Relaxed structures: Ti5C4O

One point defect at a time was put into Ti5C4O: C vacancy (site 1 of 2); C vacancy (site 2 of 2). The perfect cell has 40 atoms. Its lattice was held, and the atoms relaxed.

Ti5C4O (R-3m), relaxed in r2SCAN+rVV10:
{"group": "R-3m", "cell": {"a": 3.053, "c": 37.346}, "sites": [["C", "6c", 0, 0, 0.1012], ["C", "6c", 0, 0, 0.2999], ["O", "3b", 0, 0, 0.5], ["Ti", "3a", 0, 0, 0], ["Ti", "6c", 0, 0, 0.203], ["Ti", "6c", 0, 0, 0.3988]]}

A neutral C vacancy (site 1 of 2) in Ti5C4O (R-3m), 40-atom cell, relaxed in r2SCAN:
{"group": "R3m", "cell": {"a": 6.117, "c": 37.431}, "sites": [["C", "3a", 0, 0, 0.101], ["C", "3a", 0, 0, 0.2996], ["C", "3a", 0, 0, 0.6999], ["C", "9b", 0.0013, 0.5006, 0.899], ["C", "9b", 0.167, 0.334, 0.4346], ["C", "9b", 0.1671, 0.3341, 0.0335], ["C", "9b", 0.1677, 0.3353, 0.6328], ["O", "3a", 0, 0, 0.5003], ["O", "9b", 0.0001, 0.5001, 0.4999], ["Ti", "3a", 0, 0, 0.2042], ["Ti", "3a", 0, 0, 0.3988], ["Ti", "3a", 0, 0, 0.6011], ["Ti", "3a", 0, 0, 0.7966], ["Ti", "3a", 0, 0, 0.9996], ["Ti", "9b", 0.0014, 0.5007, 0.7972], ["Ti", "9b", 0.0115, 0.5057, 0.2014], ["Ti", "9b", 0.1672, 0.3343, 0.7323], ["Ti", "9b", 0.1677, 0.3354, 0.334], ["Ti", "9b", 0.1717, 0.3433, 0.9353]]}

A neutral C vacancy (site 1 of 2) in Ti5C4O (R-3m), 40-atom cell, relaxed in PBEsol:
{"group": "R3m", "cell": {"a": 6.074, "c": 37.072}, "sites": [["C", "3a", 0, 0, 0.3001], ["C", "3a", 0, 0, 0.7004], ["C", "3a", 0, 0, 0.8991], ["C", "9b", 0.0004, 0.5002, 0.8989], ["C", "9b", 0.0006, 0.5003, 0.2998], ["C", "9b", 0.0019, 0.501, 0.7005], ["C", "9b", 0.1672, 0.3344, 0.4342], ["O", "3a", 0, 0, 0.4996], ["O", "9b", 0.1673, 0.3347, 0.8334], ["Ti", "3a", 0, 0, 0.0004], ["Ti", "3a", 0, 0, 0.2031], ["Ti", "3a", 0, 0, 0.3992], ["Ti", "3a", 0, 0, 0.601], ["Ti", "3a", 0, 0, 0.7963], ["Ti", "9b", 0.0009, 0.5004, 0.6008], ["Ti", "9b", 0.002, 0.501, 0.9994], ["Ti", "9b", 0.0098, 0.5049, 0.3983], ["Ti", "9b", 0.1672, 0.3344, 0.5356], ["Ti", "9b", 0.173, 0.346, 0.1324]]}

A neutral C vacancy (site 1 of 2) in Ti5C4O (R-3m), 40-atom cell, relaxed in r2SCAN+rVV10:
{"group": "R3m", "cell": {"a": 6.105, "c": 37.346}, "sites": [["C", "3a", 0, 0, 0.1011], ["C", "3a", 0, 0, 0.2995], ["C", "3a", 0, 0, 0.6999], ["C", "9b", 0.0012, 0.5006, 0.8989], ["C", "9b", 0.167, 0.3339, 0.4346], ["C", "9b", 0.167, 0.334, 0.0335], ["C", "9b", 0.1676, 0.3353, 0.6328], ["O", "3a", 0, 0, 0.5002], ["O", "9b", 0, 0.5, 0.4999], ["Ti", "3a", 0, 0, 0.2041], ["Ti", "3a", 0, 0, 0.3988], ["Ti", "3a", 0, 0, 0.6011], ["Ti", "3a", 0, 0, 0.7967], ["Ti", "3a", 0, 0, 0.9996], ["Ti", "9b", 0.0013, 0.5006, 0.7974], ["Ti", "9b", 0.0109, 0.5054, 0.2013], ["Ti", "9b", 0.1671, 0.3343, 0.7324], ["Ti", "9b", 0.1677, 0.3354, 0.334], ["Ti", "9b", 0.1715, 0.3431, 0.9352]]}

A neutral C vacancy (site 2 of 2) in Ti5C4O (R-3m), 40-atom cell, relaxed in r2SCAN:
{"group": "R3m", "cell": {"a": 6.117, "c": 37.431}, "sites": [["C", "3a", 0, 0, 0.1003], ["C", "3a", 0, 0, 0.3006], ["C", "3a", 0, 0, 0.8992], ["C", "9b", 0.001, 0.5005, 0.8989], ["C", "9b", 0.0025, 0.5012, 0.3003], ["C", "9b", 0.167, 0.334, 0.0334], ["C", "9b", 0.1676, 0.3351, 0.4341], ["O", "3a", 0, 0, 0.5001], ["O", "9b", 0.0007, 0.5003, 0.5001], ["Ti", "3a", 0, 0, 0.0004], ["Ti", "3a", 0, 0, 0.2035], ["Ti", "3a", 0, 0, 0.3979], ["Ti", "3a", 0, 0, 0.6019], ["Ti", "3a", 0, 0, 0.7957], ["Ti", "9b", 0.0033, 0.5016, 0.6005], ["Ti", "9b", 0.0114, 0.5057, 0.9985], ["Ti", "9b", 0.1668, 0.3335, 0.5366], ["Ti", "9b", 0.1677, 0.3355, 0.1306], ["Ti", "9b", 0.1732, 0.3464, 0.7339]]}

A neutral C vacancy (site 2 of 2) in Ti5C4O (R-3m), 40-atom cell, relaxed in PBEsol:
{"group": "R3m", "cell": {"a": 6.074, "c": 37.072}, "sites": [["C", "3a", 0, 0, 0.1007], ["C", "3a", 0, 0, 0.6995], ["C", "3a", 0, 0, 0.8998], ["C", "9b", 0.0005, 0.5002, 0.3], ["C", "9b", 0.0014, 0.5007, 0.8995], ["C", "9b", 0.167, 0.3341, 0.4342], ["C", "9b", 0.1678, 0.3356, 0.033], ["O", "3a", 0, 0, 0.4999], ["O", "9b", 0.1671, 0.3342, 0.8332], ["Ti", "3a", 0, 0, 0.2039], ["Ti", "3a", 0, 0, 0.3984], ["Ti", "3a", 0, 0, 0.6017], ["Ti", "3a", 0, 0, 0.7968], ["Ti", "3a", 0, 0, 0.9997], ["Ti", "9b", 0.0002, 0.5001, 0.7971], ["Ti", "9b", 0.0018, 0.5009, 0.2025], ["Ti", "9b", 0.0123, 0.5062, 0.5994], ["Ti", "9b", 0.1681, 0.3362, 0.733], ["Ti", "9b", 0.1721, 0.3443, 0.3347]]}

A neutral C vacancy (site 2 of 2) in Ti5C4O (R-3m), 40-atom cell, relaxed in r2SCAN+rVV10:
{"group": "R3m", "cell": {"a": 6.105, "c": 37.346}, "sites": [["C", "3a", 0, 0, 0.1004], ["C", "3a", 0, 0, 0.3005], ["C", "3a", 0, 0, 0.8991], ["C", "9b", 0.0009, 0.5005, 0.8989], ["C", "9b", 0.0024, 0.5012, 0.3003], ["C", "9b", 0.167, 0.334, 0.0334], ["C", "9b", 0.1675, 0.3351, 0.4341], ["O", "3a", 0, 0, 0.5001], ["O", "9b", 0.0008, 0.5004, 0.5001], ["Ti", "3a", 0, 0, 0.0004], ["Ti", "3a", 0, 0, 0.2034], ["Ti", "3a", 0, 0, 0.3981], ["Ti", "3a", 0, 0, 0.6018], ["Ti", "3a", 0, 0, 0.7959], ["Ti", "9b", 0.0032, 0.5016, 0.6004], ["Ti", "9b", 0.011, 0.5055, 0.9986], ["Ti", "9b", 0.1668, 0.3335, 0.5364], ["Ti", "9b", 0.1677, 0.3353, 0.1307], ["Ti", "9b", 0.173, 0.346, 0.734]]}
